Relaxed point defects in Y3Ga5O12 (Ia-3d)

Each is one defect in a periodic cell, named by the atoms that it adds and removes. Nearby atoms may have rearranged, and its site needn't be the most stable one. Unless it was free, the lattice is the bulk crystal's, which may come from another functional.

One interstitial Se atom (Ga20O48SeY12, charge -2), loosely relaxed in r2SCAN:
81
Lattice="6.1412 6.1412 -6.1412 6.1412 6.1412 6.1412 6.1412 -6.1412 -6.1412" pbc="T T T"
O 11.849 0.804 -10.356
Ga 10.675 0.024 -9.176
Ga 9.192 3.093 -9.044
O 13.498 2.483 -8.856
O 9.386 1.167 -8.561
Ga 12.191 3.199 -7.676
O 8.144 3.5 -7.4
O 10.375 2.995 -7.329
O 7.911 -0.294 -6.851
O 6.771 -4.243 -6.471
O 12.942 4.408 -6.453
O 12.285 1.83 -6.374
Ga 9.574 4.388 -6.411
Ga 9.181 -1.42 -6.139
Y 9.036 1.631 -6.138
Y 15.251 4.649 -6.118
Ga 12.296 0.018 -6.023
O 6.727 1.932 -5.784
O 10.391 -0.181 -5.478
O 14.055 6.541 -5.396
Se 7.957 5.544 -5.252
O 8.529 -2.643 -4.922
O 14.65 2.776 -4.853
O 9.971 3.331 -4.855
Y 6.189 -2.964 -4.601
Y 12.273 3.07 -4.589
Ga 6.083 3.181 -4.576
O 6.591 -0.494 -4.397
O 11.857 5.507 -4.305
O 12.602 0.649 -4.168
O 8.857 1.312 -3.719
O 15.626 4.944 -3.739
O 9.556 7.51 -3.697
O 4.856 2.472 -3.369
O 13.41 8.523 -3.413
O 7.304 3.64 -3.274
Ga 9.169 -2.973 -3.053
Y 4.628 0.106 -3.104
Ga 7.662 0.099 -3.055
Y 10.69 0.102 -3.063
Ga 10.67 6.186 -3.077
Y 13.721 6.179 -3.06
O 5.198 -2.002 -2.992
Ga 9.189 3.149 -3.046
Ga 15.313 3.128 -3.043
Y 7.608 6.38 -2.758
O 11.02 2.427 -2.667
O 13.469 3.809 -2.703
O 8.833 -1.155 -2.365
O 9.495 4.972 -2.352
O 2.69 1.292 -2.33
O 6.504 0.805 -1.823
O 5.745 5.518 -1.78
O 11.857 6.867 -1.818
Y 6.118 3.13 -1.495
Ga 12.242 3.137 -1.508
Y 12.154 9.277 -1.519
O 3.73 3.512 -1.212
O 9.77 8.912 -1.202
O 8.532 2.816 -1.131
O 4.359 -0.228 -0.77
O 10.302 0.425 -0.639
O 8.077 6.372 -0.565
O 11.55 4.364 -0.31
Ga 6.125 0.064 -0.002
Ga 12.055 0.11 0.015
Y 3.121 1.639 -0.007
Ga 12.235 6.232 -0.002
Ga 9.13 1.619 0.126
Y 9.245 4.614 0.108
Ga 9.153 7.719 0.063
O 5.411 1.895 0.355
O 6.774 4.338 0.395
O 11.378 10.469 0.38
O 10.424 6.548 0.736
O 9.858 2.769 1.369
Ga 6.078 3.109 1.575
O 8.856 4.942 2.514
O 4.842 3.858 2.725
Ga 7.641 6.133 3.231
O 6.301 5.539 4.352

One interstitial Se atom (Ga20O48SeY12), loosely relaxed in r2SCAN:
81
Lattice="6.1412 6.1412 -6.1412 6.1412 6.1412 6.1412 6.1412 -6.1412 -6.1412" pbc="T T T"
O 12.093 0.084 -10.474
Ga 9.206 -3.049 -9.198
Ga 9.123 3.17 -9.098
Ga 10.66 -0.051 -9.039
O 13.507 2.362 -8.916
O 9.415 1.193 -8.296
Ga 12.253 3.069 -7.718
O 8.518 3.453 -7.313
O 7.934 -0.41 -6.748
O 11.599 1.862 -6.493
O 12.963 4.282 -6.504
O 6.925 -4.298 -6.439
Ga 9.295 -1.506 -6.18
Y 15.354 4.598 -6.159
Ga 12.288 0.038 -6.126
Y 9.171 1.549 -6.088
Ga 9.303 4.616 -6.131
Ga 12.304 6.134 -6.138
O 6.832 1.861 -5.798
O 10.457 -0.297 -5.459
O 8.086 5.813 -5.508
O 14.111 6.439 -5.489
O 8.706 -2.714 -4.913
O 14.67 2.744 -4.898
O 9.943 3.417 -4.893
Se 4.705 -4.536 -4.588
Y 6.538 -2.67 -4.6
Ga 6.146 3.121 -4.61
Y 12.295 3.083 -4.599
O 6.497 -0.502 -4.282
O 12.626 0.732 -4.304
O 11.951 5.457 -4.299
O 8.913 1.252 -3.735
O 15.647 4.901 -3.701
O 9.577 7.367 -3.747
O 4.927 2.424 -3.41
O 7.401 3.761 -3.417
O 13.451 8.509 -3.314
Y 10.757 -0.034 -3.105
Y 4.602 0.057 -3.057
Ga 9.252 3.082 -3.066
Y 7.725 6.124 -3.051
Ga 10.759 6.127 -3.072
Ga 7.706 0.088 -3.015
Y 13.803 6.142 -3.04
Ga 9.268 9.183 -3.048
O 4.911 -2.289 -2.762
O 11.074 2.391 -2.706
O 13.494 3.751 -2.694
O 8.801 -1.274 -2.447
O 2.75 1.288 -2.359
O 9.573 4.911 -2.369
O 6.501 0.739 -1.812
O 5.815 5.474 -1.78
O 11.926 6.81 -1.821
Ga 12.282 3.044 -1.481
Y 6.162 3.09 -1.528
Y 12.252 9.182 -1.529
O 8.541 2.75 -1.271
O 3.81 3.431 -1.242
O 9.877 8.857 -1.235
O 10.398 0.223 -0.897
O 4.36 -0.32 -0.699
O 7.977 6.505 -0.682
O 11.572 4.297 -0.282
Ga 0.106 -0.086 -0.101
Ga 9.161 1.463 -0.138
Y 3.129 1.533 0.001
Y 9.189 4.654 0.002
Ga 12.251 6.202 -0.004
Ga 9.195 7.691 0.017
O 11.577 10.383 0.25
O 5.492 1.856 0.354
O 6.828 4.33 0.363
O 10.434 6.508 0.692
O 9.323 2.876 1.277
Ga 6.181 3.078 1.554
O 8.879 5.012 2.447
O 4.926 3.764 2.744
Ga 7.685 6.231 3.073
O 6.52 5.451 4.256

One interstitial Se atom (Ga20O48SeY12, charge +2), loosely relaxed in r2SCAN:
81
Lattice="6.1412 6.1412 -6.1412 6.1412 6.1412 6.1412 6.1412 -6.1412 -6.1412" pbc="T T T"
O 11.929 0.75 -10.482
Ga 10.719 0.002 -9.277
Ga 9.219 -2.991 -9.202
Ga 9.232 2.991 -9.087
O 13.493 2.404 -8.923
O 9.567 1.196 -8.506
Ga 12.286 3.09 -7.708
O 8.502 3.313 -7.297
O 7.95 -0.31 -6.818
O 6.797 -4.391 -6.659
O 11.633 1.871 -6.473
O 12.989 4.319 -6.529
Ga 12.192 0.049 -6.36
Ga 9.309 4.579 -6.2
Y 15.299 4.624 -6.165
Ga 9.199 -1.477 -6.143
Y 9.157 1.536 -6.101
Ga 18.149 6.133 -6.067
O 8.006 5.886 -5.894
O 6.759 1.837 -5.81
O 10.458 -0.279 -5.476
O 14.083 6.514 -5.432
O 8.483 -2.695 -4.94
O 14.643 2.733 -4.904
O 9.934 3.423 -4.936
Y 6.132 -3.018 -4.637
Ga 6.115 3.08 -4.628
Y 12.315 3.155 -4.639
O 6.455 -0.692 -4.314
O 11.958 5.453 -4.333
O 8.848 1.23 -3.798
O 15.659 4.937 -3.8
O 9.53 7.372 -3.796
O 7.393 3.814 -3.518
O 4.894 2.418 -3.427
O 13.5 8.492 -3.38
Ga 9.211 3.049 -3.158
Ga 9.172 -3.053 -3.061
Ga 7.667 -0.002 -3.096
Y 10.733 -0.016 -3.134
Y 4.625 0.106 -3.065
Y 7.676 6.175 -3.113
Ga 10.763 6.167 -3.141
Y 13.8 6.153 -3.056
O 4.892 -2.406 -2.762
O 11.089 2.339 -2.84
O 13.513 3.803 -2.747
O 9.564 4.909 -2.527
O 8.879 -1.209 -2.412
O 2.853 1.435 -2.213
O 5.814 5.485 -1.976
O 6.497 0.718 -1.872
O 11.893 6.813 -1.844
Y 6.162 3.072 -1.623
Ga 12.27 3.069 -1.616
Y 12.209 9.187 -1.538
O 8.532 2.757 -1.312
O 3.843 3.54 -1.213
O 9.854 8.87 -1.233
O 7.972 6.488 -0.817
O 4.375 -0.328 -0.682
O 10.305 0.429 -0.637
O 11.611 4.277 -0.394
Y 9.352 4.648 -0.312
Ga 6.18 0.006 -0.032
Ga 9.097 1.631 0.05
Ga 12.267 6.157 0.002
Ga 9.165 7.673 0.006
Y 3.304 1.684 0.095
O 6.634 4.304 0.156
O 5.523 1.843 0.314
O 11.504 10.444 0.373
O 10.399 6.451 0.693
O 9.715 2.939 1.256
Ga 6.131 3.062 1.542
O 6.675 6.627 1.801
Se 7.674 5.133 1.862
O 4.846 3.705 2.691
O 8.795 5.173 3.308
O 6.222 5.445 4.376
Ga 7.739 6.408 4.436

One interstitial Se atom (Ga20O48SeY12, charge +4), loosely relaxed in r2SCAN:
81
Lattice="6.1412 6.1412 -6.1412 6.1412 6.1412 6.1412 6.1412 -6.1412 -6.1412" pbc="T T T"
O 11.984 0.682 -10.532
Ga 11.128 -0.798 -9.845
O 13.587 2.44 -8.911
O 11.072 3.321 -8.621
O 9.636 1.25 -8.383
Se 11.324 1.605 -8.217
Ga 12.95 4.031 -8.246
O 8.483 3.391 -7.356
O 7.913 -0.33 -6.793
O 6.836 -4.274 -6.57
O 11.467 1.731 -6.508
O 12.953 4.385 -6.493
Ga 9.2 -1.534 -6.191
Ga 9.256 4.618 -6.185
Y 15.299 4.616 -6.128
Y 9.06 1.53 -6.002
O 6.764 1.766 -5.785
O 10.426 -0.356 -5.461
O 8.013 5.813 -5.5
O 14.121 6.539 -5.45
O 8.533 -2.724 -4.938
O 14.617 2.707 -4.939
O 9.908 3.42 -4.93
Y 6.169 -3.156 -4.743
Y 12.267 3.113 -4.684
Ga 6.213 2.97 -4.559
O 12.585 0.675 -4.282
O 11.971 5.461 -4.339
O 8.875 1.255 -3.765
O 15.56 4.885 -3.805
O 9.573 7.359 -3.797
O 6.39 -1.043 -3.715
O 4.883 2.456 -3.4
O 7.423 3.734 -3.412
O 13.487 8.531 -3.376
Y 10.728 0.01 -3.058
Y 4.552 0.23 -3.083
Ga 15.241 3.071 -3.069
Y 7.773 6.133 -3.083
Ga 10.77 6.134 -3.142
Y 13.844 6.152 -3.119
Ga 7.672 0.173 -3.021
Ga 9.265 3.12 -3.048
O 11.048 2.379 -2.773
O 13.455 3.812 -2.791
O 2.66 1.272 -2.387
O 9.596 4.943 -2.367
O 8.7 -1.243 -2.326
O 5.781 5.347 -2.007
O 11.938 6.888 -1.934
O 6.468 0.826 -1.821
Ga 12.264 3.099 -1.605
Y 6.16 3.088 -1.499
Y 12.257 9.225 -1.518
O 3.722 3.417 -1.277
O 8.59 2.756 -1.217
O 9.916 8.911 -1.222
O 4.33 -0.331 -0.777
O 10.453 0.309 -0.687
O 7.921 6.46 -0.677
O 11.622 4.312 -0.328
Ga 12.18 6.151 -0.223
Ga 6.124 0.081 0.028
Ga 9.25 1.549 0.016
Y 3.079 1.554 -0.029
Y 9.228 4.603 0.006
Ga 9.182 7.681 -0.034
Ga 6.16 6.015 0.134
O 5.412 1.868 0.358
O 6.854 4.267 0.384
O 10.478 6.494 0.658
O 11.57 10.542 0.666
O 9.892 2.752 1.305
Ga 6.106 3.053 1.561
O 8.936 4.974 2.438
O 4.904 3.79 2.755
Ga 3.156 3.022 2.998
Ga 9.05 3.183 3.05
Ga 7.649 6.154 3.09
O 6.464 5.405 4.307
Ga 6.215 6.188 6.053

One interstitial Se atom (Ga20O48SeY12, charge +6), loosely relaxed in r2SCAN:
81
Lattice="6.1412 6.1412 -6.1412 6.1412 6.1412 6.1412 6.1412 -6.1412 -6.1412" pbc="T T T"
O 11.756 0.935 -10.041
O 11.026 3.174 -8.727
O 13.272 2.207 -8.648
Ga 10.352 -0.94 -8.475
Se 11.542 1.524 -8.396
O 9.835 0.924 -8.283
Ga 12.909 4.006 -8.204
O 8.541 3.347 -7.435
O 7.934 -0.339 -6.738
O 11.612 1.737 -6.666
O 6.762 -4.329 -6.513
O 12.924 4.41 -6.481
Ga 9.23 4.602 -6.235
Y 15.408 4.627 -6.115
Y 9.091 1.548 -6.039
Ga 9.153 -1.482 -5.933
O 6.78 1.819 -5.746
O 7.95 5.812 -5.517
O 14.121 6.525 -5.491
O 10.467 -0.295 -5.425
O 14.622 2.691 -5.038
O 9.884 3.417 -4.965
Y 6.07 -3.096 -4.776
O 8.485 -2.786 -4.841
Y 12.248 3.115 -4.742
Ga 6.119 3.124 -4.602
O 11.922 5.481 -4.356
O 12.641 0.746 -4.306
O 8.879 1.221 -3.763
O 15.596 4.844 -3.825
O 9.506 7.365 -3.774
O 6.365 -1.104 -3.671
O 4.865 2.531 -3.359
O 7.375 3.763 -3.397
O 13.549 8.519 -3.444
Ga 15.18 2.999 -3.251
Y 7.771 6.006 -3.194
Y 13.768 6.172 -3.249
Y 10.786 0.048 -3.102
Y 4.583 0.278 -3.129
Ga 9.272 3.089 -3.087
Ga 10.746 6.15 -3.126
Ga 7.694 0.108 -3.044
O 11.057 2.375 -2.808
O 13.462 3.779 -2.823
O 8.657 -1.374 -2.352
O 2.683 1.338 -2.354
O 9.6 4.907 -2.416
O 11.963 6.9 -1.963
O 6.49 0.779 -1.839
O 5.88 5.776 -1.83
Ga 12.268 3.078 -1.623
Y 6.324 2.956 -1.5
Y 12.3 9.223 -1.544
O 8.6 2.729 -1.261
O 9.924 8.888 -1.289
O 3.827 3.749 -1.242
O 4.279 -0.316 -0.8
O 10.47 0.338 -0.718
O 8.026 6.408 -0.681
O 11.644 4.338 -0.377
Ga 12.219 6.211 -0.229
Y 9.274 4.622 -0.061
Ga 9.228 7.659 -0.101
Ga 6.089 0.06 0.006
Y 3.046 1.536 -0.03
Ga 9.252 1.546 0.003
Ga 6.267 6.066 0.153
O 5.38 1.865 0.329
O 6.871 4.26 0.32
O 11.63 10.497 0.325
O 10.537 6.524 0.656
O 9.862 2.789 1.244
Ga 6.143 3.058 1.513
O 8.991 5.035 2.399
O 4.954 3.81 2.7
Ga 3.271 3.027 3.012
Ga 9.065 3.249 2.976
Ga 7.706 6.199 3.046
O 6.525 5.414 4.199
Ga 6.186 6.092 5.934

One interstitial Se atom (Ga20O48SeY12, charge -1, atomic moments summing to 0.9 μB), loosely relaxed in r2SCAN:
81
Lattice="6.1412 6.1412 -6.1412 6.1412 6.1412 6.1412 6.1412 -6.1412 -6.1412" pbc="T T T"
O 11.85 0.804 -10.37
Ga 10.676 0.061 -9.167
O 13.488 2.527 -8.913
O 9.436 1.259 -8.557
Ga 12.266 3.268 -7.726
O 8.415 3.461 -7.447
O 7.911 -0.281 -6.825
O 10.71 2.804 -6.826
O 6.758 -4.229 -6.459
O 12.974 4.436 -6.474
O 12.482 1.813 -6.447
Ga 9.66 4.356 -6.334
Ga 9.186 -1.428 -6.148
Y 9.007 1.606 -6.057
Y 15.264 4.649 -6.115
O 6.732 1.947 -5.788
O 10.394 -0.172 -5.488
O 14.061 6.558 -5.395
Se 7.952 5.518 -5.29
O 8.529 -2.639 -4.931
O 14.637 2.782 -4.864
O 9.889 3.376 -4.717
Y 6.131 -2.984 -4.62
Y 12.215 3.099 -4.598
Ga 6.061 3.188 -4.57
O 6.49 -0.578 -4.323
O 11.862 5.513 -4.305
O 12.555 0.686 -4.202
O 8.811 1.285 -3.711
O 15.629 4.967 -3.718
O 9.54 7.499 -3.701
O 4.832 2.447 -3.387
O 13.428 8.564 -3.408
O 7.26 3.686 -3.264
Ga 9.187 -2.974 -3.068
Y 4.577 0.088 -3.098
Ga 15.298 3.134 -3.054
Ga 10.675 6.193 -3.065
Y 13.743 6.205 -3.06
Ga 7.63 0.068 -3.041
Y 10.672 0.101 -3.05
Ga 9.14 3.146 -2.995
O 4.922 -2.195 -2.902
Y 7.606 6.37 -2.785
O 13.448 3.815 -2.732
O 11.004 2.413 -2.645
O 8.825 -1.166 -2.366
O 2.677 1.291 -2.334
O 9.485 4.996 -2.322
O 6.471 0.799 -1.829
O 5.735 5.548 -1.765
O 11.881 6.886 -1.826
Y 6.078 3.123 -1.507
Ga 12.241 3.142 -1.518
Y 12.22 9.313 -1.515
O 8.484 2.811 -1.161
O 3.719 3.507 -1.226
O 9.805 8.917 -1.215
O 4.379 -0.271 -0.77
O 10.308 0.412 -0.669
O 8.065 6.414 -0.566
O 11.556 4.377 -0.324
Ga 6.135 0.083 0.002
Ga 12.055 0.115 0.006
Y 3.105 1.635 -0.002
Ga 12.226 6.223 0.002
Ga 9.121 1.608 0.058
Y 9.234 4.636 0.055
Ga 6.137 6.112 0.116
Ga 9.189 7.737 0.059
O 5.397 1.89 0.362
O 6.766 4.322 0.377
O 11.381 10.474 0.37
O 10.435 6.55 0.726
O 9.857 2.775 1.264
Ga 6.069 3.109 1.569
O 8.806 4.984 2.411
O 4.855 3.857 2.734
Ga 9.182 3.115 3.086
Ga 7.619 6.168 3.18
O 6.329 5.52 4.331

One interstitial Se atom (Ga20O48SeY12, charge +1, atomic moments summing to 0.8 μB), loosely relaxed in r2SCAN:
81
Lattice="6.1412 6.1412 -6.1412 6.1412 6.1412 6.1412 6.1412 -6.1412 -6.1412" pbc="T T T"
O 12.044 0.135 -10.374
Ga 10.685 -0.208 -8.986
O 13.516 2.374 -8.912
O 9.543 1.182 -8.388
Ga 12.252 3.051 -7.712
O 8.532 3.436 -7.331
O 7.97 -0.366 -6.783
O 11.605 1.844 -6.484
O 12.952 4.276 -6.513
O 6.871 -4.299 -6.401
Ga 9.293 -1.498 -6.17
Ga 6.267 6.055 -6.215
Y 9.204 1.549 -6.103
Ga 9.278 4.619 -6.135
Y 15.353 4.597 -6.144
Ga 12.274 6.111 -6.145
O 6.833 1.87 -5.806
O 8.064 5.821 -5.485
O 14.079 6.425 -5.485
O 10.468 -0.302 -5.442
O 8.698 -2.698 -4.902
O 14.66 2.741 -4.898
O 9.938 3.424 -4.909
Se 4.65 -4.569 -4.596
Y 6.527 -2.684 -4.6
Ga 6.141 3.113 -4.612
Y 12.292 3.083 -4.599
O 6.513 -0.513 -4.292
O 12.634 0.729 -4.287
O 11.951 5.451 -4.299
O 8.908 1.26 -3.753
O 15.634 4.867 -3.711
O 9.579 7.379 -3.745
O 4.918 2.419 -3.411
O 7.387 3.787 -3.44
O 13.495 8.514 -3.324
Y 10.76 -0.004 -3.093
Y 4.614 0.063 -3.069
Ga 9.232 3.103 -3.103
Ga 15.319 3.062 -3.051
Ga 10.766 6.139 -3.078
Y 13.806 6.141 -3.052
Ga 2.984 -2.946 -2.983
Ga 7.713 0.084 -3.026
Y 7.741 6.137 -3.023
Ga 9.278 9.199 -3.035
O 4.911 -2.341 -2.797
O 11.053 2.396 -2.713
O 13.486 3.742 -2.685
O 8.846 -1.237 -2.411
O 9.58 4.92 -2.376
O 2.743 1.268 -2.344
O 6.508 0.726 -1.812
O 11.939 6.822 -1.833
O 5.856 5.419 -1.732
Ga 12.262 3.042 -1.486
Y 6.154 3.085 -1.527
Y 12.261 9.191 -1.527
O 8.487 2.788 -1.322
O 3.795 3.439 -1.243
O 9.891 8.87 -1.22
O 10.394 0.336 -0.804
O 4.339 -0.327 -0.711
O 7.988 6.511 -0.677
O 11.584 4.305 -0.285
Ga 9.004 1.478 -0.206
Y 3.135 1.544 0.014
Y 9.205 4.672 -0.031
Ga 6.169 6.166 0.049
Ga 12.266 6.21 -0.015
Ga 9.208 7.697 0.024
O 11.585 10.425 0.268
O 5.489 1.85 0.356
O 6.855 4.32 0.386
O 10.447 6.51 0.691
O 9.354 2.832 1.178
Ga 6.181 3.074 1.559
O 8.89 4.993 2.428
O 4.939 3.764 2.753
Ga 7.688 6.208 3.079
O 6.505 5.462 4.274

One interstitial Se atom (Ga20O48SeY12, charge +3, atomic moments summing to 0.8 μB), loosely relaxed in r2SCAN:
81
Lattice="6.1412 6.1412 -6.1412 6.1412 6.1412 6.1412 6.1412 -6.1412 -6.1412" pbc="T T T"
O 11.936 0.741 -10.476
Ga 10.723 -0.018 -9.286
Ga 9.218 -2.996 -9.204
Ga 9.259 2.963 -9.105
O 13.49 2.389 -8.912
O 9.571 1.183 -8.519
Ga 12.285 3.088 -7.705
O 8.52 3.317 -7.325
O 7.962 -0.3 -6.817
O 6.792 -4.394 -6.665
O 11.652 1.868 -6.453
O 12.984 4.325 -6.534
Ga 12.159 0.042 -6.375
Ga 9.3 4.581 -6.21
Y 15.291 4.618 -6.16
Ga 9.202 -1.473 -6.134
Ga 6.149 0.03 -6.132
Y 9.158 1.545 -6.101
Ga 18.139 6.122 -6.06
O 7.995 5.883 -5.906
O 6.766 1.847 -5.804
O 10.462 -0.268 -5.461
O 14.076 6.527 -5.424
O 8.483 -2.693 -4.932
O 14.621 2.717 -4.901
O 9.926 3.428 -4.942
Y 6.142 -3.017 -4.632
Ga 6.115 3.082 -4.616
Y 12.294 3.196 -4.637
O 6.45 -0.686 -4.312
O 11.959 5.47 -4.341
O 8.841 1.232 -3.797
O 15.657 4.928 -3.806
O 9.53 7.379 -3.799
O 7.391 3.821 -3.508
O 4.9 2.417 -3.409
O 13.505 8.583 -3.4
Ga 9.2 3.043 -3.17
Ga 9.164 -3.054 -3.055
Ga 7.662 -0.001 -3.096
Y 10.703 -0.019 -3.103
Y 13.804 6.149 -3.054
Y 7.68 6.171 -3.114
Ga 10.77 6.184 -3.149
Y 4.639 0.108 -3.045
O 4.889 -2.4 -2.759
O 11.092 2.334 -2.843
O 13.515 3.816 -2.755
O 9.581 4.909 -2.554
O 8.869 -1.211 -2.407
O 2.846 1.421 -2.227
O 5.814 5.462 -1.967
O 6.499 0.727 -1.87
O 11.903 6.826 -1.849
Y 6.16 3.081 -1.608
Ga 12.283 3.067 -1.628
Y 12.21 9.195 -1.523
O 8.524 2.775 -1.306
O 3.837 3.539 -1.207
O 9.845 8.862 -1.231
O 7.969 6.437 -0.774
O 4.366 -0.332 -0.701
O 10.3 0.426 -0.639
O 11.658 4.288 -0.403
Y 9.452 4.631 -0.376
Ga 6.176 0.002 -0.044
Ga 9.093 1.635 0.049
Ga 9.16 7.671 0.007
Y 3.28 1.68 0.087
O 5.501 1.828 0.292
O 6.598 4.313 0.272
O 11.498 10.439 0.379
O 10.389 6.442 0.708
O 9.739 2.949 1.24
Ga 6.064 3.002 1.547
Se 7.781 5.189 1.781
O 6.729 6.552 1.869
O 4.848 3.717 2.705
O 8.729 5.17 3.26
O 6.22 5.429 4.361
Ga 7.7 6.442 4.442

One interstitial Se atom (Ga20O48SeY12, charge +5, atomic moments summing to 0.9 μB), loosely relaxed in r2SCAN:
81
Lattice="6.1412 6.1412 -6.1412 6.1412 6.1412 6.1412 6.1412 -6.1412 -6.1412" pbc="T T T"
O 11.94 0.73 -10.468
Ga 11.115 -0.819 -9.906
O 13.505 2.364 -8.875
O 11.083 3.247 -8.664
O 9.682 1.2 -8.41
Se 11.359 1.524 -8.271
Ga 12.919 4.007 -8.238
O 8.505 3.373 -7.371
O 7.919 -0.331 -6.775
O 6.825 -4.274 -6.562
O 11.527 1.696 -6.577
O 12.936 4.376 -6.493
Ga 9.204 -1.53 -6.157
Ga 9.243 4.613 -6.191
Y 15.274 4.606 -6.136
Y 9.073 1.524 -6.009
O 6.778 1.786 -5.782
O 7.993 5.818 -5.494
O 14.114 6.531 -5.463
O 10.435 -0.339 -5.442
O 8.522 -2.73 -4.902
O 14.62 2.702 -4.938
O 9.892 3.41 -4.931
Y 6.146 -3.132 -4.756
Y 12.27 3.113 -4.68
Ga 6.23 2.978 -4.553
O 12.594 0.693 -4.266
O 11.971 5.456 -4.335
O 8.853 1.257 -3.756
O 15.552 4.875 -3.813
O 9.579 7.366 -3.786
O 6.369 -1.061 -3.693
O 4.891 2.496 -3.389
O 7.378 3.793 -3.366
O 13.505 8.53 -3.388
Y 10.733 0.014 -3.057
Y 4.547 0.249 -3.096
Ga 15.235 3.075 -3.06
Y 7.812 6.128 -3.097
Ga 10.787 6.138 -3.131
Y 13.847 6.15 -3.126
Ga 7.662 0.154 -3.018
Ga 9.263 3.116 -3.041
O 11.042 2.372 -2.772
O 13.453 3.809 -2.788
O 2.666 1.283 -2.373
O 9.61 4.939 -2.374
O 8.674 -1.285 -2.332
O 5.71 5.582 -2.012
O 11.954 6.898 -1.932
O 6.459 0.826 -1.821
Ga 12.255 3.1 -1.608
Y 6.165 3.049 -1.481
Y 12.276 9.223 -1.532
O 3.743 3.442 -1.26
O 8.578 2.751 -1.224
O 9.911 8.907 -1.232
O 4.319 -0.339 -0.78
O 10.453 0.301 -0.677
O 7.939 6.444 -0.67
O 11.622 4.324 -0.337
Ga 12.19 6.163 -0.222
Ga 6.111 0.068 0.032
Ga 9.242 1.546 0.012
Y 3.082 1.554 -0.026
Y 9.237 4.604 -0.003
Ga 9.189 7.677 -0.032
Ga 6.185 6.029 0.175
O 5.409 1.858 0.365
O 6.836 4.267 0.357
O 10.496 6.505 0.664
O 11.588 10.568 0.671
O 9.886 2.756 1.288
Ga 6.116 3.051 1.558
O 8.946 4.98 2.433
O 4.916 3.794 2.751
Ga 3.177 3.024 3.008
Ga 9.065 3.185 3.038
Ga 7.664 6.157 3.096
O 6.474 5.403 4.301
Ga 6.214 6.199 6.026
